Relaxed crystal structures

CdSiAsP (I212121), relaxed in r2SCAN:
{"group": "I2_12_12_1", "cell": {"a": 5.758, "b": 5.837, "c": 10.712}, "sites": [["Cd", "4c", 0, 0.25, 0.1174], ["Si", "4c", 0, 0.25, 0.6207], ["As", "4a", 0.288, 0, 0.25], ["P", "4b", 0.25, 0.5483, 0]]}

Zn2SiTe4 (I-4), relaxed in r2SCAN:
{"group": "I-4", "cell": {"a": 5.909, "c": 11.935}, "sites": [["Zn", "2a", 0, 0, 0], ["Zn", "2c", 0, 0.5, 0.25], ["Si", "2b", 0, 0, 0.5], ["Te", "8g", 0.2778, 0.2439, 0.1306]]}
